Relaxed structures from a DFT study of these cases:
- an N dangling bond (backed by two Si) with added H near the interface of SiO2 on Si3N4
- an N dangling bond (backed by two Si) near the interface of SiO2 on Si3N4

They can include metastable forms and reference structures, such as a clean host or a free molecule. Learned potentials proposed many of the starting structures, and made any amorphous part.

A periodic cell (H10N81O75Si97, charge -3), relaxed in r2SCAN:
263
Lattice="11.3 0 0 0 11.3 0 0.0291 0.0511 25.4063" pbc="T T T"
O 6.329 10.155 0.117
Si 6.89 8.631 0.235
N 1.819 6.484 0.331
Si 3.237 9.744 0.297
O 10.511 10.598 0.315
O 9.014 5.931 0.357
N 10.74 7.87 0.41
Si 9.656 2.265 0.687
O 5.011 5.938 0.781
N 4.212 8.381 0.799
O 11.115 2.957 0.902
N 1.694 9.283 0.855
Si 1.177 2.016 1.049
Si 6.144 4.819 1.091
N 3.806 11.162 1.059
N 8.335 3.123 1.279
Si 3.499 3.836 1.31
Si 5.538 10.932 1.264
Si 10.035 6.626 1.414
N 6.297 1.063 1.584
O 2.592 2.532 1.631
N 5.112 3.527 1.705
N 9.283 0.883 1.817
N 6.659 7.976 1.813
Si 10.641 11.138 1.888
N 11.231 5.51 1.976
Si 1.551 6.143 1.96
Si 7.799 1.622 2.067
N 0.695 0.89 2.202
N 2.731 4.961 2.311
N 7.139 5.301 2.419
Si 5.062 8.43 2.375
Si 1.337 9.201 2.57
Si 5.542 2.172 2.712
Si 8.07 3.915 2.808
N 11.009 9.773 2.835
N 5.24 10.076 2.772
N 9.185 7.123 2.889
Si 3.784 11.04 2.872
Si 7.428 6.945 2.963
H 10.297 9.065 2.98
N 1.506 7.551 3.055
N 7.098 2.567 3.391
Si 11.016 4.621 3.447
H 3.671 6.896 3.477
N 2.414 10.2 3.479
N 4.336 1.28 3.597
N 0.915 3.427 3.712
N 9.531 3.847 3.718
N 4.451 7.503 3.677
Si 0.742 1.697 3.845
Si 2.42 4.251 3.849
H 9.763 1.868 4.162
N 10.509 1.26 4.461
Si 9.699 6.719 4.542
N 11.206 5.996 4.61
N 6.876 7.399 4.57
N 2.471 5.683 4.703
Si 1.39 6.926 4.732
N 2.011 1.146 4.872
N 3.477 3.533 4.962
Si 3.572 1.874 5.107
N 8.476 5.55 5.09
Si 1.945 10.718 5.104
H 7.489 2.429 5.213
Si 5.289 7.207 5.17
Si 9.078 4.018 5.465
N 0.392 10.416 5.68
Si 10.35 0.309 5.835
N 9.321 7.769 5.842
N 8.171 2.663 5.937
N 4.947 5.655 5.946
Si 7.829 6.842 5.929
Si 3.378 5.01 5.953
H 5.63 10.718 6.133
N 1.887 7.708 6.194
N 3.143 10.138 6.183
N 8.995 10.657 6.286
H 10.899 5.003 6.413
N 5.116 8.282 6.546
N 4.259 1.533 6.63
N 10.218 4.296 6.656
Si 3.405 8.53 6.815
Si 9.367 9.065 6.919
Si 4.417 11.117 6.851
N 2.304 5.154 7.328
N 10.81 0.832 7.361
N 7.059 6.548 7.39
Si 0.439 10.635 7.41
Si 7.53 2.458 7.534
N 6.143 3.527 7.52
Si 5.811 5.268 7.476
Si 1.875 6.783 7.737
N 6.876 0.82 7.841
N 7.76 9.136 7.753
Si 8.067 10.875 7.776
Si 6.376 8.112 7.877
N 10.836 9.264 7.94
Si 4.76 2.592 8.061
N 1.695 0.185 8.201
N 0.65 3.119 8.238
Si 10.315 3.736 8.246
N 3.192 7.699 8.315
Si 0.579 1.46 8.54
N 8.976 2.674 8.505
N 4.362 10.754 8.533
Si 2.023 4.026 8.607
N 4.887 5.496 8.783
N 3.317 3.03 8.85
N 0.611 6.932 8.915
Si 5.716 0.352 9.158
N 8.925 11.152 9.237
Si 0.32 8.593 9.308
Si 4.367 6.91 9.399
Si 2.754 10.908 9.428
N 5.65 8.109 9.467
N 5.268 1.891 9.601
N 10.259 4.827 9.564
Si 9.439 1.47 9.678
N 1.754 9.511 9.885
N 11.107 1.349 10.081
N 1.746 4.822 10.116
H 9.396 4.827 10.086
Si 0.281 5.716 10.171
N 6.457 10.632 10.283
Si 3.722 2.203 10.378
N 2.911 0.766 10.619
Si 8.026 11.176 10.688
Si 5.828 9.132 10.827
N 10.9 8.696 10.857
N 8.33 1.579 10.978
N 3.857 6.5 11.013
H 8.796 7.051 10.999
Si 2.971 4.999 11.294
Si 1.134 9.321 11.48
Si 0.641 1.283 11.692
N 3.708 3.458 11.664
Si 9.979 7.549 11.719
N 11.167 6.25 11.798
N 4.419 9.171 11.897
O 6.968 8.733 11.956
Si 3.71 7.638 12.273
N 0.807 10.735 12.307
N 8.57 10.79 12.29
N 2.005 8.05 12.426
Si 8.842 1.225 12.562
N 10.42 1.693 12.748
O 2.238 5.421 12.722
Si 1.149 6.615 12.893
O 5.593 4.673 12.993
Si 7.312 9.954 13.009
N 5.956 11.059 13.066
Si 4.422 3.533 13.25
N 9.586 8.172 13.28
Si 4.479 10.237 13.299
H 10.106 9.034 13.432
O 3.157 11.104 13.601
O 7.778 1.71 13.719
O 5.157 2.189 13.72
N 4.626 7.03 13.741
Si 1.557 10.823 13.797
Si 5.975 5.943 13.906
O 7.434 6.727 13.888
Si 6.304 1.132 14.014
Si 0.035 1.984 14.098
O 1.024 3.258 14.316
O 0.779 6.866 14.482
Si 8.381 7.947 14.468
O 3.5 3.835 14.623
O 0.822 0.654 14.682
N 7.492 9.42 14.653
O 1.36 9.489 14.72
N 4.762 9.522 14.901
Si 4.439 7.896 15.212
O 10.231 2.279 15.285
Si 2.165 3.371 15.437
O 6.174 5.183 15.351
Si 1.442 8.045 15.398
O 6.261 0.491 15.53
Si 6.197 10.146 15.625
O 2.959 7.632 15.786
O 9.087 7.759 15.926
O 2.383 1.939 16.259
O 5.519 7.405 16.365
O 1.522 4.42 16.574
Si 6.27 6.006 16.721
Si 10.238 2.022 16.839
O 10.414 5.759 16.851
O 0.772 8.214 16.877
O 8.744 1.549 17.198
Si 9.248 6.811 17.212
Si 1.659 0.91 17.33
O 0.052 0.962 17.329
O 6.125 9.918 17.262
Si 0.167 4.684 17.449
O 7.754 6.169 17.374
O 1.956 10.579 17.453
O 10.589 3.356 17.682
O 5.438 5.141 17.775
Si 1.201 9.254 18.049
O 4.678 2.777 18.358
Si 7.955 1.782 18.559
O 7.258 3.248 18.613
O 9.635 7.543 18.636
Si 5.822 10.751 18.613
O 6.823 0.686 18.733
O 2.248 1.547 18.722
Si 5.781 3.906 18.73
O 11.094 9.723 18.726
O 4.369 0.146 18.78
O 0.523 5.209 18.936
Si 3.807 1.633 19.107
O 2.073 8.407 19.179
Si 9.975 8.867 19.517
O 9.023 1.507 19.739
O 8.567 9.618 19.774
O 6.028 9.835 19.952
O 5.712 4.598 20.19
O 3.831 6.575 20.194
Si 0.716 5.013 20.515
Si 2.5 7.491 20.461
O 3.904 2.13 20.649
O 1.811 3.83 20.701
Si 7.372 9.848 20.857
O 1.328 6.462 20.976
O 10.601 8.752 21.033
Si 4.823 5.617 21.072
Si 8.96 0.993 21.262
O 10.642 4.571 21.321
Si 3.108 3.258 21.481
O 7.662 11.321 21.529
O 10.241 0.072 21.615
O 2.902 8.479 21.698
O 3.954 4.563 21.958
O 5.792 6.533 21.966
O 7.292 8.698 22
O 8.955 2.409 22.062
Si 10.846 9.959 22.12
O 1.127 10.267 22.345
Si 10.042 3.553 22.475
O 2.651 2.464 22.788
Si 6.818 7.395 22.867
Si 2.202 9.215 22.948
O 11.289 2.677 22.988
O 8.097 6.47 23.259
O 10.152 9.461 23.486
Si 1.41 2.935 23.679
O 9.344 4.327 23.717
O 1.453 4.617 23.747
O 1.294 8.151 23.774
O 3.691 6.553 23.988
O 3.237 9.839 24.041
Si 8.341 5.371 24.446
N 6.124 7.791 24.379
Si 2.554 5.509 24.571
H 9.552 1.824 24.723
O 1.515 1.861 24.887
O 6.925 4.777 25.012
Si 4.714 7.179 25.127
Si 9.981 9.274 25.082
O 3.379 4.242 25.16
O 8.458 8.885 25.312
Si 1.096 8.001 25.373

A periodic cell (H10N81O75Si97, charge -1), relaxed in r2SCAN:
263
Lattice="11.3 0 0 0 11.3 0 0.0291 0.0511 25.4063" pbc="T T T"
O 6.305 10.154 0.132
Si 6.873 8.633 0.24
N 1.797 6.476 0.337
Si 3.217 9.738 0.307
O 10.505 10.595 0.312
O 9.004 5.91 0.358
N 10.719 7.869 0.416
Si 9.632 2.26 0.681
O 4.997 5.932 0.78
N 4.191 8.374 0.808
O 11.089 2.95 0.915
N 1.675 9.275 0.867
Si 1.157 2.017 1.048
Si 6.129 4.81 1.08
N 3.779 11.155 1.082
N 8.307 3.111 1.283
Si 3.48 3.834 1.32
Si 5.512 10.924 1.28
Si 10.013 6.622 1.41
N 6.269 1.054 1.607
O 2.565 2.536 1.652
N 5.091 3.523 1.716
N 9.261 0.874 1.812
N 6.635 7.974 1.821
Si 10.621 11.133 1.88
N 11.207 5.508 1.989
Si 1.529 6.136 1.962
Si 7.777 1.61 2.07
N 0.679 0.885 2.206
N 2.715 4.961 2.329
N 7.117 5.295 2.42
Si 5.037 8.423 2.376
Si 1.308 9.195 2.572
Si 5.519 2.168 2.725
Si 8.043 3.907 2.802
N 10.983 9.773 2.842
N 5.212 10.065 2.793
N 9.157 7.118 2.893
Si 3.76 11.029 2.886
Si 7.4 6.938 2.958
H 10.27 9.059 2.955
N 1.477 7.545 3.066
N 7.079 2.56 3.404
Si 10.986 4.618 3.451
H 3.638 6.885 3.464
N 2.387 10.187 3.503
N 4.31 1.274 3.628
N 0.885 3.425 3.73
N 9.5 3.843 3.728
N 4.415 7.491 3.68
Si 0.715 1.695 3.83
Si 2.39 4.247 3.857
H 9.736 1.879 4.104
N 10.468 1.27 4.435
Si 9.662 6.72 4.539
N 11.168 5.995 4.629
N 6.837 7.389 4.577
N 2.431 5.677 4.724
Si 1.352 6.921 4.728
N 1.966 1.139 4.897
N 3.434 3.525 4.994
Si 3.532 1.865 5.12
N 8.442 5.549 5.098
Si 1.901 10.712 5.101
H 7.432 2.447 5.205
Si 5.25 7.192 5.162
Si 9.035 4.016 5.457
N 0.332 10.406 5.666
Si 10.284 0.304 5.779
Si 7.785 6.83 5.929
N 9.274 7.769 5.851
N 8.096 2.683 5.951
Si 3.339 5.005 5.962
N 4.909 5.645 5.971
N 1.845 7.71 6.203
N 3.084 10.143 6.229
N 8.924 10.673 6.273
H 10.857 5.004 6.38
H 5.558 10.667 6.416
N 5.067 8.264 6.552
N 4.184 1.533 6.686
N 10.176 4.306 6.655
Si 3.36 8.519 6.81
Si 9.293 9.074 6.901
Si 4.29 11.132 6.968
N 10.747 0.853 7.305
N 2.265 5.176 7.351
N 7.021 6.543 7.405
Si 0.365 10.636 7.376
Si 7.468 2.484 7.54
Si 5.756 5.279 7.501
N 6.074 3.524 7.602
Si 1.836 6.806 7.744
N 7.698 9.152 7.749
Si 7.982 10.886 7.752
N 6.805 0.859 7.917
Si 6.33 8.106 7.864
N 10.766 9.286 7.953
N 1.638 0.203 8.149
Si 4.694 2.58 8.101
Si 10.258 3.79 8.246
N 0.592 3.161 8.269
N 3.143 7.728 8.339
Si 0.543 1.498 8.405
N 8.934 2.707 8.498
Si 1.974 4.07 8.619
N 4.222 10.842 8.698
N 4.832 5.512 8.812
N 3.244 3.047 8.869
N 0.579 6.951 8.948
Si 5.668 0.375 9.237
N 8.889 11.164 9.19
Si 0.244 8.604 9.306
Si 4.329 6.939 9.406
Si 2.605 10.964 9.438
N 5.621 8.136 9.467
Si 9.409 1.467 9.588
N 10.232 4.837 9.602
N 5.109 1.863 9.716
N 1.686 9.559 9.885
N 11.095 1.274 9.971
H 9.338 4.929 10.062
N 1.72 4.827 10.16
Si 0.258 5.73 10.204
N 6.471 10.648 10.302
Si 3.576 2.301 10.414
N 2.423 0.986 10.683
Si 8.057 11.178 10.674
Si 5.86 9.132 10.831
N 10.895 8.689 10.897
N 8.44 1.579 10.985
N 3.85 6.525 11.037
H 8.795 7.04 11.056
Si 2.964 5.04 11.326
Si 0.663 0.867 11.369
Si 1.163 9.22 11.477
N 3.67 3.475 11.715
N 11.174 6.25 11.843
Si 9.979 7.535 11.771
O 7.029 8.745 11.94
N 4.461 9.2 11.914
N 8.705 10.757 12.238
Si 3.756 7.659 12.304
N 0.934 10.685 12.291
N 2.026 8.033 12.426
Si 9.083 1.172 12.492
N 10.783 1.605 12.6
O 2.248 5.417 12.768
O 5.614 4.753 12.937
Si 1.164 6.608 12.932
Si 7.427 9.95 12.997
N 6.084 11.083 13.043
Si 4.533 3.551 13.241
N 9.628 8.164 13.329
Si 4.603 10.264 13.312
H 10.184 8.995 13.508
O 3.252 11.14 13.545
O 5.417 2.263 13.614
O 8.053 1.64 13.689
N 4.66 7.075 13.755
Si 1.688 10.755 13.81
Si 6.008 5.981 13.908
O 7.465 6.763 13.907
Si 6.513 1.161 13.965
Si 0.118 1.903 14.13
O 1.21 3.085 14.177
O 0.846 6.866 14.522
Si 8.421 7.959 14.521
O 0.905 0.577 14.643
O 3.614 3.761 14.621
O 1.495 9.438 14.702
N 7.574 9.457 14.651
N 4.846 9.569 14.905
O 10.277 2.229 15.211
Si 4.52 7.939 15.241
O 6.192 5.182 15.326
Si 2.259 3.301 15.405
O 6.399 0.547 15.485
Si 1.529 8.018 15.454
Si 6.29 10.205 15.628
O 3.053 7.646 15.84
O 9.121 7.787 15.971
O 2.438 1.882 16.238
O 5.632 7.426 16.342
O 1.526 4.362 16.452
Si 6.33 5.994 16.711
Si 10.254 2.011 16.803
O 10.495 5.788 16.819
O 0.817 8.226 16.888
O 8.759 1.56 17.152
Si 9.305 6.799 17.231
O 6.176 9.97 17.246
O 0.092 0.971 17.267
O 7.825 6.116 17.339
Si 1.7 0.902 17.355
Si 0.215 4.674 17.399
O 1.975 10.577 17.471
O 10.591 3.37 17.58
O 5.475 5.154 17.757
Si 1.222 9.256 18.087
O 4.695 2.802 18.359
Si 7.984 1.8 18.538
O 7.289 3.265 18.583
Si 5.847 10.78 18.613
O 6.843 0.717 18.715
O 2.27 1.577 18.722
Si 5.81 3.923 18.729
O 9.681 7.509 18.658
O 11.099 9.715 18.725
O 4.388 0.17 18.751
O 0.606 5.135 18.888
Si 3.836 1.653 19.116
O 2.098 8.411 19.193
Si 9.991 8.851 19.535
O 9.067 1.503 19.695
O 8.571 9.583 19.764
O 6.042 9.85 19.935
O 5.742 4.616 20.183
O 3.84 6.566 20.199
Si 0.744 4.986 20.489
Si 2.512 7.479 20.475
O 3.935 2.123 20.66
O 1.845 3.819 20.704
O 1.322 6.45 20.935
Si 7.382 9.848 20.852
O 10.619 8.749 21.042
Si 4.84 5.617 21.079
Si 8.983 0.997 21.23
O 10.658 4.555 21.274
Si 3.135 3.25 21.498
O 7.68 11.332 21.488
O 10.255 0.07 21.592
O 2.896 8.462 21.716
O 8.964 2.416 22.018
O 3.988 4.552 21.964
O 5.797 6.544 21.969
O 7.283 8.715 22.006
Si 10.85 9.964 22.127
Si 10.046 3.559 22.447
O 1.13 10.268 22.355
O 2.659 2.459 22.798
Si 6.814 7.409 22.875
O 11.288 2.682 22.974
Si 2.196 9.209 22.96
O 8.095 6.489 23.269
O 10.136 9.47 23.484
Si 1.406 2.936 23.671
O 9.335 4.335 23.683
O 1.45 4.619 23.734
O 1.277 8.15 23.781
O 3.675 6.552 23.993
O 3.226 9.834 24.056
Si 8.333 5.368 24.434
N 6.11 7.796 24.385
Si 2.538 5.508 24.572
H 9.53 1.829 24.714
O 1.5 1.87 24.889
O 6.918 4.772 25.007
Si 4.701 7.176 25.128
Si 9.964 9.274 25.078
O 3.355 4.241 25.173
O 8.441 8.892 25.325
Si 1.076 7.995 25.377

A periodic cell (H10N81O75Si97, net moment 1 μB), relaxed in r2SCAN:
263
Lattice="11.3 0 0 0 11.3 0 0.0291 0.0511 25.4063" pbc="T T T"
O 6.299 10.152 0.132
Si 6.868 8.632 0.234
N 1.79 6.474 0.332
Si 3.21 9.739 0.299
O 10.501 10.595 0.314
O 8.996 5.904 0.364
N 10.715 7.87 0.418
Si 9.626 2.26 0.681
O 4.989 5.934 0.785
N 4.183 8.374 0.804
O 11.08 2.951 0.928
N 1.67 9.274 0.866
Si 1.15 2.019 1.051
Si 6.12 4.81 1.079
N 3.771 11.155 1.081
N 8.299 3.107 1.287
Si 3.475 3.834 1.316
Si 5.505 10.923 1.276
Si 10.007 6.622 1.403
N 6.262 1.05 1.613
O 2.554 2.541 1.664
N 5.084 3.522 1.721
N 9.257 0.874 1.821
N 6.628 7.974 1.821
Si 10.615 11.131 1.878
N 11.201 5.51 1.994
Si 1.523 6.135 1.953
Si 7.771 1.605 2.073
N 0.672 0.887 2.214
N 2.713 4.967 2.328
N 7.106 5.293 2.428
Si 5.028 8.424 2.363
Si 1.3 9.196 2.565
Si 5.514 2.167 2.723
Si 8.033 3.902 2.799
N 10.977 9.774 2.847
N 5.203 10.063 2.793
Si 7.394 6.936 2.948
N 9.15 7.116 2.896
H 10.265 9.056 2.94
Si 3.753 11.026 2.879
N 1.473 7.546 3.065
N 7.072 2.557 3.411
Si 10.976 4.618 3.448
H 3.627 6.884 3.455
N 2.379 10.187 3.503
N 4.303 1.272 3.631
N 0.876 3.429 3.736
N 9.488 3.848 3.734
N 4.402 7.491 3.675
Si 0.704 1.698 3.828
Si 2.381 4.246 3.843
H 9.715 1.853 4.085
N 10.46 1.28 4.448
Si 9.656 6.722 4.534
N 11.16 5.997 4.637
N 6.827 7.386 4.582
N 2.418 5.674 4.724
Si 1.34 6.921 4.714
N 1.955 1.144 4.904
N 3.429 3.525 4.989
Si 3.523 1.863 5.11
N 8.438 5.553 5.114
Si 5.241 7.21 5.145
Si 1.89 10.717 5.091
H 7.399 2.462 5.216
Si 9.026 4.017 5.456
N 0.326 10.401 5.669
Si 10.28 0.303 5.779
Si 7.785 6.841 5.927
N 9.267 7.775 5.852
N 8.051 2.714 5.968
Si 3.305 4.988 5.955
N 4.883 5.647 5.981
N 1.85 7.701 6.206
N 3.076 10.149 6.227
N 8.915 10.677 6.276
H 10.863 4.978 6.366
H 5.556 10.671 6.409
N 5.051 8.259 6.553
N 4.185 1.541 6.688
N 10.176 4.288 6.651
Si 3.346 8.53 6.788
Si 9.29 9.079 6.899
Si 4.288 11.135 6.965
N 10.74 0.848 7.31
N 2.257 5.167 7.357
Si 5.786 5.27 7.427
N 7.008 6.543 7.407
Si 0.36 10.634 7.376
Si 7.473 2.487 7.565
N 6.07 3.556 7.685
Si 1.812 6.792 7.736
N 7.687 9.154 7.747
Si 7.979 10.892 7.753
N 6.799 0.867 7.923
Si 6.322 8.119 7.86
N 10.759 9.283 7.954
N 1.636 0.199 8.147
Si 4.678 2.559 8.11
Si 10.257 3.787 8.246
N 0.59 3.152 8.275
N 3.14 7.715 8.334
Si 0.537 1.488 8.411
N 8.934 2.705 8.512
Si 1.961 4.062 8.631
N 4.711 5.589 8.673
N 4.222 10.831 8.692
N 3.257 3.072 8.89
N 0.574 6.946 8.944
Si 5.665 0.362 9.241
N 8.881 11.16 9.192
Si 0.234 8.601 9.306
Si 4.286 7.016 9.441
Si 2.601 10.958 9.436
N 5.622 8.124 9.475
Si 9.41 1.458 9.599
N 10.225 4.845 9.595
N 5.099 1.847 9.718
N 1.696 9.538 9.871
N 11.094 1.26 9.976
H 9.362 4.847 10.119
N 1.715 4.83 10.164
Si 0.248 5.73 10.21
N 6.472 10.636 10.299
Si 3.571 2.287 10.428
N 2.42 0.977 10.677
Si 8.057 11.17 10.683
Si 5.872 9.128 10.85
N 10.904 8.68 10.899
N 8.441 1.571 10.994
N 3.883 6.483 11.032
H 8.799 7.04 11.054
Si 2.946 5.009 11.344
Si 0.657 0.852 11.38
Si 1.179 9.203 11.471
N 3.67 3.461 11.723
N 11.17 6.242 11.845
Si 9.976 7.533 11.779
O 7.047 8.733 11.936
N 4.47 9.173 11.915
N 8.711 10.745 12.239
Si 3.776 7.63 12.32
N 0.952 10.666 12.285
N 2.045 7.998 12.397
Si 9.087 1.16 12.503
N 10.789 1.588 12.604
O 2.247 5.405 12.775
O 5.616 4.735 12.936
Si 1.161 6.598 12.936
Si 7.44 9.932 13.009
N 6.093 11.062 13.039
Si 4.538 3.534 13.259
N 9.627 8.157 13.335
Si 4.612 10.247 13.319
H 10.195 8.976 13.531
O 3.266 11.133 13.531
O 5.42 2.24 13.606
O 8.054 1.623 13.695
N 4.667 7.049 13.757
Si 1.705 10.742 13.809
Si 6.022 5.957 13.917
O 7.471 6.748 13.901
Si 6.516 1.14 13.97
Si 0.127 1.885 14.139
O 1.222 3.065 14.176
O 0.847 6.865 14.518
Si 8.423 7.94 14.532
O 0.911 0.553 14.639
O 3.618 3.746 14.626
O 1.534 9.412 14.681
N 7.574 9.438 14.658
N 4.849 9.546 14.903
O 10.28 2.21 15.211
Si 4.525 7.915 15.248
O 6.206 5.157 15.329
Si 2.261 3.284 15.416
O 6.393 0.525 15.484
Si 1.539 8.005 15.461
Si 6.288 10.184 15.641
O 3.059 7.613 15.841
O 9.125 7.768 15.976
O 2.438 1.864 16.24
O 5.648 7.403 16.331
O 1.529 4.351 16.452
Si 6.34 5.97 16.717
Si 10.252 1.997 16.807
O 10.506 5.779 16.822
O 0.819 8.226 16.882
O 8.755 1.552 17.148
Si 9.312 6.782 17.241
O 0.09 0.957 17.265
O 7.833 6.094 17.342
O 6.162 9.95 17.252
Si 1.698 0.889 17.366
Si 0.219 4.661 17.406
O 1.976 10.566 17.473
O 10.593 3.358 17.576
O 5.471 5.139 17.756
Si 1.22 9.248 18.093
O 4.686 2.791 18.363
Si 7.978 1.788 18.536
O 7.281 3.252 18.581
Si 5.838 10.768 18.62
O 6.84 0.701 18.704
O 2.264 1.568 18.73
Si 5.803 3.909 18.734
O 9.684 7.497 18.663
O 11.095 9.704 18.724
O 4.382 0.159 18.756
O 0.609 5.12 18.893
Si 3.831 1.643 19.125
O 2.094 8.397 19.191
Si 9.988 8.842 19.539
O 9.06 1.496 19.693
O 8.566 9.572 19.765
O 6.037 9.838 19.94
O 5.737 4.607 20.184
O 3.837 6.556 20.203
Si 0.743 4.976 20.496
Si 2.51 7.469 20.476
O 3.932 2.113 20.667
O 1.842 3.808 20.715
O 1.32 6.442 20.94
Si 7.379 9.84 20.853
O 10.617 8.745 21.045
Si 4.837 5.607 21.082
Si 8.976 0.993 21.229
O 10.655 4.548 21.28
Si 3.135 3.24 21.505
O 7.675 11.325 21.487
O 10.25 0.068 21.593
O 2.892 8.458 21.714
O 8.956 2.412 22.018
O 3.987 4.543 21.972
O 5.794 6.534 21.974
O 7.282 8.709 22.01
Si 10.846 9.963 22.125
Si 10.039 3.551 22.448
O 1.125 10.27 22.356
O 2.657 2.451 22.807
Si 6.812 7.402 22.871
O 11.278 2.672 22.981
Si 2.192 9.209 22.953
O 8.093 6.485 23.274
O 10.131 9.47 23.485
Si 1.399 2.928 23.669
O 9.33 4.325 23.69
O 1.442 4.611 23.736
O 1.273 8.149 23.778
O 3.67 6.549 23.992
O 3.221 9.833 24.053
Si 8.329 5.361 24.433
N 6.107 7.79 24.385
Si 2.532 5.503 24.564
H 9.527 1.823 24.717
O 1.493 1.87 24.897
O 6.912 4.77 25.013
Si 4.696 7.173 25.122
Si 9.959 9.275 25.075
O 3.352 4.239 25.173
O 8.439 8.892 25.338
Si 1.071 7.994 25.37
